Relaxed structures from a DFT study of Zn on Y's site in Y2O3 (Ia-3)

They can include metastable forms and reference structures, such as a clean host or a free molecule. Learned potentials proposed many of the starting structures, and made any amorphous part.

A periodic cell (O96Y63Zn, charge -1), relaxed in HSE06:
160
Lattice="0 -10.5872 -10.5872 10.5872 0 10.5872 -10.5872 -10.5872 0" pbc="T T T"
O -1.608 -11.857 -9.428
O -4.136 -14.278 -9.324
O -6.567 -17.046 -8.988
Y -7.944 -18.531 -7.944
Y -4.951 -15.884 -7.941
Y -2.651 -13.235 -7.935
Y -0.357 -10.592 -7.929
O -6.57 -14.731 -6.903
O -4.023 -11.755 -6.899
O 1.266 -9.433 -6.899
O -6.459 -19.575 -6.567
O -4.145 -17.491 -6.57
O -1.161 -12.204 -6.558
O -8.989 -17.154 -6.459
O -3.696 -14.619 -6.47
O -1.608 -9.326 -6.447
Y -5.273 -13.238 -5.617
Y -0.006 -7.948 -5.64
Y -2.651 -16.204 -5.272
Y -7.942 -15.538 -5.297
Y 2.638 -10.246 -5.289
Y -2.64 -10.983 -5.242
Y -5.297 -18.529 -4.951
Y -0.052 -13.243 -4.899
O -3.691 -19.911 -4.135
O -6.904 -17.157 -4.144
O -1.63 -14.61 -4.126
O 1.604 -11.858 -4.126
O -3.676 -9.321 -4.133
O -1.168 -17.487 -4.023
O -6.47 -14.283 -4.031
O -4.126 -12.217 -4.024
O 1.152 -8.986 -4.021
O -1.159 -6.895 -4.024
O -4.032 -17.057 -3.696
O -9.324 -14.722 -3.691
O 1.266 -14.72 -3.676
O -1.275 -11.761 -3.657
O 4.021 -9.434 -3.688
Y -2.648 -18.522 -2.651
Y -5.617 -15.86 -2.651
Y -4.899 -10.638 -2.656
Y -0.396 -15.829 -2.64
Y -7.935 -13.238 -2.648
Zn -2.637 -13.226 -2.638
Y 2.641 -13.23 -2.646
Y 0.323 -10.609 -2.642
Y 5.641 -10.587 -2.647
Y -2.646 -7.946 -2.643
Y 2.646 -7.941 -2.647
Y -0.348 -5.294 -2.647
O -1.27 -20.015 -1.607
O 1.261 -17.034 -1.607
O -4.024 -14.713 -1.63
O -6.559 -11.748 -1.617
O 4.03 -11.746 -1.603
O -1.263 -9.411 -1.598
O 1.271 -6.448 -1.606
O -1.174 -14.244 -1.275
O -9.428 -12.195 -1.27
O 1.176 -12.186 -1.262
O -4.126 -8.984 -1.27
O 6.452 -8.986 -1.269
O 4.14 -6.896 -1.272
O -1.159 -3.685 -1.27
O -1.617 -17.146 -1.161
O -6.9 -14.61 -1.167
O 3.692 -14.612 -1.158
O -3.658 -11.862 -1.173
O 6.902 -11.858 -1.158
O 1.609 -9.312 -1.15
O -1.603 -6.557 -1.158
Y -0.005 -18.516 -0.357
Y -5.242 -13.227 -0.396
Y 5.293 -13.234 -0.348
Y 0.002 -7.94 -0.343
Y -2.656 -15.486 -0.051
Y 2.639 -16.228 -0.006
Y -7.929 -10.944 -0.004
Y 2.648 -10.93 0.003
Y -2.643 -10.264 -0.022
Y 7.942 -10.237 0.001
Y 2.654 -5.635 -0.005
Y -2.647 -4.946 0.001
Y -0.022 -13.23 0.323
Y -5.289 -7.949 0.341
Y 5.299 -7.933 0.347
Y 0.001 -2.645 0.35
O 1.601 -14.609 1.152
O -1.599 -11.85 1.176
O -6.899 -9.32 1.155
O 3.694 -9.314 1.165
O -3.688 -6.565 1.154
O 6.9 -6.555 1.154
O 1.604 -4.022 1.159
O 1.154 -17.486 1.267
O -4.133 -14.263 1.266
O -6.447 -12.194 1.261
O 4.139 -12.193 1.272
O -1.151 -8.978 1.276
O 9.429 -8.982 1.269
O 1.164 -6.893 1.273
O -1.271 -14.713 1.604
O 1.275 -11.738 1.609
O -4.022 -9.435 1.601
O 6.565 -9.429 1.604
O 4.026 -6.448 1.605
O -1.269 -4.135 1.602
O 1.269 -1.158 1.605
Y 0.34 -15.876 2.638
Y -2.643 -13.233 2.642
Y 2.646 -13.234 2.647
Y -5.641 -10.593 2.639
Y -0.344 -10.584 2.648
Y -2.647 -7.941 2.647
Y 7.94 -7.941 2.647
Y 5.65 -5.289 2.636
Y 2.647 -2.647 2.647
Y 4.952 -10.592 2.655
Y 2.649 -7.937 2.65
Y 0.346 -5.288 2.655
O -4.025 -11.746 3.692
O 1.273 -9.423 3.694
O 9.315 -6.452 3.689
O -1.273 -6.447 3.692
O 4.024 -4.136 3.689
O 1.153 -14.275 4.022
O -1.159 -12.19 4.03
O 4.139 -8.982 4.027
O 6.451 -6.899 4.025
O 1.153 -3.687 4.032
O 3.691 -11.86 4.141
O -1.606 -9.316 4.139
O 1.604 -6.561 4.139
O 6.901 -4.024 4.134
O 3.689 -1.272 4.135
Y 5.292 -2.649 4.943
Y -0.005 -7.933 4.953
Y -2.647 -10.935 5.293
Y 2.654 -10.241 5.299
Y 7.938 -5.644 5.293
Y 2.635 -4.937 5.298
Y 0 -13.234 5.642
Y 5.298 -7.952 5.65
O 1.601 -11.856 6.452
O 3.688 -6.563 6.452
O 8.978 -4.023 6.452
O 1.158 -8.983 6.565
O 4.134 -3.686 6.563
O 6.452 -1.609 6.564
O -1.271 -11.746 6.903
O 4.032 -9.434 6.901
O 6.563 -6.453 6.901
Y 0.35 -10.586 7.943
Y 2.646 -7.94 7.94
Y 4.943 -5.295 7.938
Y 7.94 -2.647 7.941
O 6.564 -4.135 8.979
O 4.135 -6.898 9.315
O 1.605 -9.318 9.429

A periodic cell (O96Y63Zn, charge -1), relaxed in DD-r2SCAN (26.7% exact exchange):
160
Lattice="0 -10.5661 -10.5661 10.5661 0 10.5661 -10.5661 -10.5661 0" pbc="T T T"
O -1.605 -11.834 -9.408
O -4.127 -14.249 -9.305
O -6.554 -17.012 -8.97
Y -7.929 -18.494 -7.927
Y -4.943 -15.853 -7.925
Y -2.646 -13.209 -7.919
Y -0.355 -10.571 -7.912
O -6.556 -14.702 -6.889
O -4.015 -11.732 -6.882
O 1.264 -9.414 -6.884
O -6.446 -19.537 -6.553
O -4.136 -17.456 -6.555
O -3.688 -14.59 -6.457
O -1.158 -12.181 -6.544
O -8.971 -17.12 -6.445
O -1.606 -9.309 -6.432
Y -5.261 -13.213 -5.602
Y -0.007 -7.933 -5.627
Y -2.647 -16.169 -5.26
Y -7.927 -15.509 -5.286
Y 2.632 -10.229 -5.278
Y -2.633 -10.962 -5.229
Y -5.287 -18.492 -4.942
Y -0.054 -13.218 -4.887
O -3.684 -19.872 -4.126
O -6.89 -17.122 -4.135
O -1.639 -14.575 -4.108
O 1.599 -11.835 -4.118
O -3.669 -9.305 -4.125
O -1.166 -17.449 -4.014
O -6.459 -14.254 -4.023
O -4.109 -12.205 -4.008
O 1.149 -8.968 -4.012
O -1.157 -6.882 -4.016
O -4.024 -17.024 -3.687
O -9.306 -14.693 -3.683
O 1.261 -14.692 -3.668
O 4.013 -9.415 -3.68
O -1.275 -11.742 -3.644
Y -4.888 -10.62 -2.651
Y -2.643 -18.485 -2.645
Y -5.603 -15.827 -2.646
Y -0.396 -15.796 -2.631
Y -7.92 -13.211 -2.642
Zn -2.642 -13.208 -2.641
Y 2.635 -13.204 -2.64
Y 0.319 -10.589 -2.636
Y 5.628 -10.566 -2.641
Y -2.641 -7.93 -2.638
Y 2.641 -7.925 -2.641
Y -0.346 -5.284 -2.641
O -1.268 -19.975 -1.604
O 1.257 -16.999 -1.604
O -4.009 -14.674 -1.638
O -6.545 -11.724 -1.614
O 4.022 -11.723 -1.6
O -1.26 -9.392 -1.595
O 1.269 -6.435 -1.602
O -1.176 -14.211 -1.274
O -9.409 -12.171 -1.267
O 1.174 -12.162 -1.259
O -4.119 -8.967 -1.268
O 6.439 -8.968 -1.266
O 4.133 -6.881 -1.27
O -1.157 -3.677 -1.267
O -1.615 -17.111 -1.157
O -6.883 -14.581 -1.165
O 3.684 -14.583 -1.156
O -3.645 -11.841 -1.175
O 6.888 -11.834 -1.156
O -1.601 -6.544 -1.156
O 1.606 -9.294 -1.147
Y -0.006 -18.479 -0.353
Y -5.23 -13.198 -0.395
Y 5.282 -13.208 -0.345
Y 0.002 -7.924 -0.34
Y -2.652 -15.454 -0.053
Y 2.633 -16.194 -0.005
Y -7.913 -10.92 -0.005
Y 2.642 -10.907 0.004
Y -2.637 -10.247 -0.022
Y 7.926 -10.219 0.001
Y 2.65 -5.621 -0.004
Y -2.642 -4.938 0.001
Y -0.023 -13.203 0.32
Y -5.279 -7.934 0.338
Y 5.288 -7.917 0.345
Y 0 -2.639 0.348
O 1.597 -14.579 1.15
O -1.596 -11.826 1.175
O -6.885 -9.302 1.153
O 3.686 -9.296 1.163
O -3.681 -6.553 1.152
O 6.887 -6.541 1.15
O 1.601 -4.014 1.157
O 1.152 -17.451 1.265
O -4.126 -14.235 1.262
O -6.433 -12.171 1.258
O 4.131 -12.169 1.27
O -1.148 -8.96 1.273
O 9.41 -8.965 1.267
O 1.162 -6.879 1.271
O -1.269 -14.684 1.6
O 1.272 -11.714 1.607
O -4.013 -9.417 1.598
O 6.552 -9.41 1.602
O 4.018 -6.436 1.602
O -1.267 -4.127 1.599
O 1.266 -1.156 1.602
Y 0.337 -15.845 2.633
Y -2.639 -13.207 2.636
Y 2.641 -13.208 2.642
Y -5.628 -10.572 2.634
Y -0.341 -10.563 2.643
Y -2.642 -7.925 2.642
Y 2.644 -7.922 2.645
Y 7.924 -7.925 2.642
Y 0.343 -5.277 2.65
Y 5.636 -5.278 2.63
Y 2.641 -2.642 2.642
Y 4.945 -10.571 2.651
O -4.017 -11.723 3.685
O 1.27 -9.404 3.688
O -1.271 -6.433 3.686
O 9.296 -6.44 3.682
O 4.015 -4.128 3.682
O 1.151 -14.247 4.014
O -1.157 -12.167 4.023
O 4.13 -8.965 4.019
O 6.438 -6.885 4.016
O 1.149 -3.679 4.026
O 3.685 -11.837 4.134
O -1.603 -9.297 4.132
O 1.601 -6.548 4.131
O 6.887 -4.016 4.126
O 3.681 -1.27 4.127
Y -0.005 -7.916 4.946
Y 5.281 -2.644 4.936
Y -2.642 -10.912 5.283
Y 2.649 -10.222 5.289
Y 7.922 -5.631 5.283
Y 2.629 -4.93 5.288
Y 0 -13.208 5.629
Y 5.287 -7.937 5.637
O 1.598 -11.833 6.44
O 3.681 -6.55 6.439
O 8.96 -4.016 6.439
O 1.156 -8.965 6.553
O 4.125 -3.679 6.551
O 6.438 -1.606 6.551
O -1.268 -11.722 6.889
O 4.025 -9.417 6.888
O 6.55 -6.441 6.888
Y 0.347 -10.565 7.927
Y 2.641 -7.925 7.925
Y 4.935 -5.284 7.923
Y 7.924 -2.642 7.925
O 6.55 -4.127 8.961
O 4.126 -6.885 9.297
O 1.601 -9.299 9.411

A periodic cell (O96Y63Zn, charge -1), relaxed in r2SCAN:
160
Lattice="0 -10.6089 -10.6089 10.6089 0 10.6089 -10.6089 -10.6089 0" pbc="T T T"
O -1.612 -11.883 -9.448
O -4.146 -14.307 -9.341
O -6.583 -17.079 -9.006
Y -7.96 -18.569 -7.959
Y -4.964 -15.917 -7.957
Y -2.656 -13.263 -7.95
Y -0.355 -10.614 -7.944
O -6.586 -14.764 -6.917
O -4.029 -11.777 -6.911
O 1.271 -9.454 -6.913
O -6.471 -19.616 -6.582
O -4.155 -17.527 -6.585
O -1.161 -12.23 -6.572
O -9.007 -17.191 -6.47
O -3.704 -14.647 -6.481
O -1.612 -9.344 -6.456
Y -5.283 -13.267 -5.624
Y -0.007 -7.965 -5.649
Y -2.658 -16.234 -5.281
Y -7.959 -15.573 -5.307
Y -2.644 -11.006 -5.251
Y 2.643 -10.271 -5.299
Y -5.308 -18.567 -4.963
Y -0.054 -13.272 -4.908
O -6.919 -17.194 -4.154
O -3.699 -19.95 -4.145
O -1.643 -14.634 -4.128
O 1.605 -11.885 -4.136
O -3.683 -9.34 -4.144
O -1.169 -17.52 -4.028
O -6.482 -14.312 -4.037
O -4.129 -12.251 -4.024
O 1.151 -9.005 -4.027
O -1.16 -6.91 -4.03
O -4.039 -17.091 -3.703
O -9.342 -14.754 -3.697
O 1.269 -14.754 -3.682
O -1.284 -11.79 -3.656
O 4.027 -9.455 -3.695
Y -2.654 -18.56 -2.655
Y -5.625 -15.891 -2.657
Y -7.951 -13.265 -2.653
Y 2.646 -13.258 -2.651
Y -4.91 -10.662 -2.662
Y 5.65 -10.609 -2.652
Y 2.652 -7.957 -2.652
Y -0.347 -5.305 -2.652
Y -0.397 -15.861 -2.643
Zn -2.645 -13.254 -2.644
Y 0.32 -10.632 -2.647
Y -2.652 -7.963 -2.648
O -1.275 -20.058 -1.61
O 1.264 -17.066 -1.611
O -4.025 -14.738 -1.642
O -6.573 -11.77 -1.621
O 4.036 -11.768 -1.606
O -1.267 -9.432 -1.601
O 1.276 -6.459 -1.609
O -1.181 -14.266 -1.283
O -9.45 -12.22 -1.274
O 1.176 -12.211 -1.266
O -4.137 -9.004 -1.275
O 6.463 -9.004 -1.273
O 4.152 -6.91 -1.277
O -1.159 -3.692 -1.274
O -1.622 -17.182 -1.16
O -6.912 -14.638 -1.167
O 3.698 -14.64 -1.159
O -3.658 -11.893 -1.18
O 6.916 -11.884 -1.158
O 1.612 -9.329 -1.15
O -1.607 -6.573 -1.159
Y -0.005 -18.554 -0.354
Y -5.252 -13.252 -0.396
Y 5.303 -13.262 -0.346
Y 0.002 -7.956 -0.341
Y -2.664 -15.518 -0.053
Y 2.644 -16.259 -0.005
Y -7.945 -10.964 -0.004
Y 2.653 -10.95 0.004
Y -2.648 -10.289 -0.022
Y 7.958 -10.261 0.001
Y 2.66 -5.643 -0.005
Y -2.652 -4.959 0.001
Y -0.023 -13.256 0.32
Y -5.3 -7.966 0.339
Y 5.31 -7.949 0.345
Y 0.001 -2.65 0.349
O 1.604 -14.636 1.152
O -1.602 -11.876 1.177
O -6.913 -9.338 1.155
O 3.701 -9.332 1.166
O -3.696 -6.581 1.154
O 6.915 -6.57 1.153
O 1.607 -4.029 1.159
O 1.155 -17.522 1.272
O -4.145 -14.292 1.27
O -6.458 -12.221 1.265
O 4.15 -12.219 1.277
O -1.151 -8.996 1.28
O 9.45 -9.001 1.275
O 1.165 -6.907 1.278
O -1.276 -14.746 1.606
O 1.279 -11.76 1.613
O -4.028 -9.458 1.605
O 6.58 -9.45 1.609
O 4.032 -6.46 1.609
O -1.274 -4.146 1.606
O 1.273 -1.158 1.609
Y 0.338 -15.909 2.643
Y -2.649 -13.261 2.647
Y -5.65 -10.615 2.645
Y 5.658 -5.3 2.641
Y 2.652 -13.262 2.653
Y -0.342 -10.606 2.654
Y 4.965 -10.614 2.662
Y -2.653 -7.957 2.653
Y 2.655 -7.954 2.656
Y 7.956 -7.957 2.653
Y 0.344 -5.299 2.66
Y 2.652 -2.653 2.653
O -4.031 -11.768 3.7
O 1.277 -9.444 3.702
O -1.278 -6.457 3.7
O 9.332 -6.464 3.697
O 4.03 -4.147 3.697
O 1.153 -14.305 4.028
O -1.16 -12.216 4.037
O 4.149 -9.001 4.034
O 6.462 -6.913 4.031
O 1.152 -3.693 4.04
O 1.608 -6.576 4.15
O 6.915 -4.031 4.145
O 3.696 -1.277 4.146
O 3.699 -11.887 4.153
O -1.61 -9.333 4.151
Y -0.006 -7.948 4.966
Y 5.303 -2.655 4.957
Y -2.653 -10.955 5.305
Y 2.66 -10.264 5.311
Y 7.954 -5.653 5.304
Y 2.64 -4.951 5.31
Y 0 -13.261 5.651
Y 5.309 -7.969 5.659
O 1.605 -11.883 6.464
O 3.695 -6.579 6.463
O 8.996 -4.03 6.463
O 1.158 -9.001 6.581
O 4.144 -3.694 6.579
O 6.463 -1.613 6.58
O -1.275 -11.768 6.918
O 4.039 -9.457 6.916
O 6.578 -6.465 6.916
Y 0.348 -10.608 7.96
Y 2.652 -7.957 7.957
Y 4.955 -5.306 7.955
Y 7.956 -2.652 7.957
O 6.579 -4.146 8.997
O 4.145 -6.913 9.333
O 1.608 -9.335 9.451
